Relaxed crystal structures

TiS2 (P-3m1), relaxed in optB86b-vdW:
{"group": "P-3m1", "cell": {"a": 3.388, "c": 5.682}, "sites": [["Ti", "1a", 0, 0, 0], ["S", "2d", "1/3", "2/3", 0.2506]]}

TiNI (Pmmn), relaxed in optB86b-vdW:
{"group": "Pmmn", "origin": 1, "cell": {"a": 3.95, "b": 3.516, "c": 8.987}, "sites": [["Ti", "2b", 0, 0.5, 0.0761], ["N", "2a", 0, 0, 0.9631], ["I", "2a", 0, 0, 0.3208]]}

Ti4CCl4 (P-3m1), relaxed in optB86b-vdW:
{"group": "P-3m1", "cell": {"a": 3.205, "c": 17.081}, "sites": [["C", "1a", 0, 0, 0], ["Ti", "2d", "1/3", "2/3", 0.0635], ["Cl", "2d", "2/3", "1/3", 0.1618], ["Cl", "2c", 0, 0, 0.3439], ["Ti", "2d", "1/3", "2/3", 0.4385]]}

Pb3Ti2Br4 (P-3m1), relaxed in optB86b-vdW:
{"group": "P-3m1", "cell": {"a": 3.466, "c": 22.214}, "sites": [["Pb", "1a", 0, 0, 0], ["Pb", "2d", "1/3", "2/3", 0.122], ["Br", "2d", "2/3", "1/3", 0.2748], ["Ti", "2d", "1/3", "2/3", 0.3508], ["Br", "2d", "2/3", "1/3", 0.4266]]}

BiTi2NCl2 (P-3m1), relaxed in optB86b-vdW:
{"group": "P-3m1", "cell": {"a": 3.225, "c": 12.712}, "sites": [["N", "1a", 0, 0, 0], ["Ti", "2d", "1/3", "2/3", 0.0796], ["Cl", "2d", "2/3", "1/3", 0.2112], ["Bi", "1b", 0, 0, 0.5]]}

Ti2PNCl2 (P-3m1), relaxed in optB86b-vdW:
{"group": "P-3m1", "cell": {"a": 3.22, "c": 21.625}, "sites": [["P", "2d", "1/3", "2/3", 0.0291], ["Cl", "2d", "2/3", "1/3", 0.1802], ["Ti", "2d", "1/3", "2/3", 0.2575], ["N", "2c", 0, 0, 0.3044], ["Ti", "2d", "2/3", "1/3", 0.3512], ["Cl", "2d", "1/3", "2/3", 0.4285]]}

PbTi4Cl4 (P-3m1), relaxed in optB86b-vdW:
{"group": "P-3m1", "cell": {"a": 3.21, "c": 21.063}, "sites": [["Pb", "1a", 0, 0, 0], ["Cl", "2d", "1/3", "2/3", 0.1726], ["Ti", "2d", "2/3", "1/3", 0.2497], ["Ti", "2c", 0, 0, 0.3492], ["Cl", "2d", "1/3", "2/3", 0.4261]]}

Ti3N3IF2 (Pmmm), relaxed in optB86b-vdW:
{"group": "Pmmm", "cell": {"a": 4.006, "b": 3.021, "c": 11.019}, "sites": [["Ti", "1a", 0, 0, 0], ["N", "1b", 0.5, 0, 0], ["Ti", "2t", 0.5, 0.5, 0.1417], ["N", "2r", 0, 0.5, 0.1249], ["F", "2s", 0.5, 0, 0.2585], ["I", "1g", 0, 0.5, 0.5]]}

Ti2NS2I (P21/m), relaxed in optB86b-vdW:
{"group": "P2_1/m", "cell": {"a": 5.478, "b": 3.116, "c": 14.517, "beta": 90.77}, "sites": [["N", "2e", 0.2508, 0.25, 0.0002], ["Ti", "2e", 0.5872, 0.25, 0.0805], ["Ti", "2e", 0.9122, 0.25, 0.9188], ["S", "2e", 0.9224, 0.25, 0.1876], ["S", "2e", 0.5767, 0.25, 0.8127], ["I", "2e", 0.2517, 0.25, 0.4032]]}

Ti2O2NI (P21/m), relaxed in optB86b-vdW:
{"group": "P2_1/m", "cell": {"a": 5.311, "b": 2.965, "c": 13.786, "beta": 77.77}, "sites": [["N", "2e", 0.2499, 0.25, -0.0011], ["Ti", "2e", 0.5625, 0.25, 0.0961], ["Ti", "2e", 0.9371, 0.25, 0.9063], ["O", "2e", 0.8351, 0.25, 0.1608], ["O", "2e", 0.6688, 0.25, 0.8401], ["I", "2e", 0.3109, 0.25, 0.3873]]}

BiTi2NCl2 (P2/m), relaxed in optB86b-vdW:
{"group": "P2/m", "cell": {"a": 5.495, "b": 3.211, "c": 13.703, "beta": 84.06}, "sites": [["N", "1a", 0, 0, 0], ["N", "1e", 0.5, 0.5, 0], ["Ti", "2m", 0.3143, 0, 0.075], ["Ti", "2n", 0.8147, 0.5, 0.0747], ["Cl", "2m", 0.6174, 0, 0.1985], ["Cl", "2n", 0.1161, 0.5, 0.1984], ["Bi", "2m", 0.2646, 0, 0.444]]}

Ti3N3ICl2 (Pmmm), relaxed in optB86b-vdW:
{"group": "Pmmm", "cell": {"a": 3.99, "b": 3.108, "c": 12.823}, "sites": [["Ti", "1a", 0, 0, 0], ["N", "1b", 0.5, 0, 0], ["Ti", "2t", 0.5, 0.5, 0.1215], ["N", "2r", 0, 0.5, 0.1054], ["Cl", "2s", 0.5, 0, 0.2616], ["I", "1g", 0, 0.5, 0.5]]}
